Relaxed crystal structures

DyRuGa3 (Pm-3m), relaxed in r2SCAN:
{"group": "Pm-3m", "cell": {"a": 6.373}, "sites": [["Dy", "3c", 0, 0.5, 0.5], ["Ru", "3d", 0.5, 0, 0], ["Ga", "1b", 0.5, 0.5, 0.5], ["Ga", "8g", 0.21, 0.21, 0.21]]}

DyCuGa3 (I-4m2), relaxed in r2SCAN:
{"group": "I-4m2", "cell": {"a": 4.044, "c": 10.628}, "sites": [["Dy", "2a", 0, 0, 0], ["Cu", "2c", 0, 0.5, 0.25], ["Ga", "2d", 0, 0.5, 0.75], ["Ga", "4e", 0, 0, 0.3862]]}

NdPtGa3 (I-4m2), relaxed in r2SCAN:
{"group": "I-4m2", "cell": {"a": 4.197, "c": 10.729}, "sites": [["Nd", "2a", 0, 0, 0], ["Pt", "2c", 0, 0.5, 0.25], ["Ga", "2d", 0, 0.5, 0.75], ["Ga", "4e", 0, 0, 0.3848]]}

NdAuGa3 (I4mm), relaxed in PBEsol:
{"group": "I4mm", "cell": {"a": 4.262, "c": 10.742}, "sites": [["Nd", "2a", 0, 0, 0], ["Au", "2a", 0, 0, 0.3634], ["Ga", "2a", 0, 0, 0.5927], ["Ga", "4b", 0, 0.5, 0.2344]]}

SmAuGa3 (I4mm), relaxed in r2SCAN:
{"group": "I4mm", "cell": {"a": 4.236, "c": 10.897}, "sites": [["Sm", "2a", 0, 0, 0], ["Au", "2a", 0, 0, 0.3651], ["Ga", "2a", 0, 0, 0.5917], ["Ga", "4b", 0, 0.5, 0.2333]]}

PrPdGa3 (I-4m2), relaxed in r2SCAN:
{"group": "I-4m2", "cell": {"a": 4.239, "c": 10.69}, "sites": [["Pr", "2a", 0, 0, 0], ["Pd", "2c", 0, 0.5, 0.25], ["Ga", "2d", 0, 0.5, 0.75], ["Ga", "4e", 0, 0, 0.3834]]}

SmPdGa3 (I-4m2), relaxed in r2SCAN:
{"group": "I-4m2", "cell": {"a": 4.16, "c": 10.741}, "sites": [["Sm", "2a", 0, 0, 0], ["Pd", "2c", 0, 0.5, 0.25], ["Ga", "2d", 0, 0.5, 0.75], ["Ga", "4e", 0, 0, 0.3861]]}

LaPtGa3 (I-4m2), relaxed in r2SCAN:
{"group": "I-4m2", "cell": {"a": 4.298, "c": 10.62}, "sites": [["La", "2a", 0, 0, 0], ["Pt", "2c", 0, 0.5, 0.25], ["Ga", "2d", 0, 0.5, 0.75], ["Ga", "4e", 0, 0, 0.3812]]}

YRuGa3 (Pm-3m), relaxed in r2SCAN:
{"group": "Pm-3m", "cell": {"a": 6.387}, "sites": [["Y", "3c", 0, 0.5, 0.5], ["Ru", "3d", 0.5, 0, 0], ["Ga", "1b", 0.5, 0.5, 0.5], ["Ga", "8g", 0.2091, 0.2091, 0.2091]]}

HoRuGa3 (Pm-3m), relaxed in r2SCAN:
{"group": "Pm-3m", "cell": {"a": 6.358}, "sites": [["Ho", "3c", 0, 0.5, 0.5], ["Ru", "3d", 0.5, 0, 0], ["Ga", "1b", 0.5, 0.5, 0.5], ["Ga", "8g", 0.2107, 0.2107, 0.2107]]}

TbOsGa3 (Pm-3m), relaxed in r2SCAN:
{"group": "Pm-3m", "cell": {"a": 6.395}, "sites": [["Tb", "3c", 0, 0.5, 0.5], ["Os", "3d", 0.5, 0, 0], ["Ga", "1b", 0.5, 0.5, 0.5], ["Ga", "8g", 0.2095, 0.2095, 0.2095]]}

ErOsGa3 (Pm-3m), relaxed in r2SCAN:
{"group": "Pm-3m", "cell": {"a": 6.351}, "sites": [["Er", "3c", 0, 0.5, 0.5], ["Os", "3d", 0.5, 0, 0], ["Ga", "1b", 0.5, 0.5, 0.5], ["Ga", "8g", 0.2115, 0.2115, 0.2115]]}
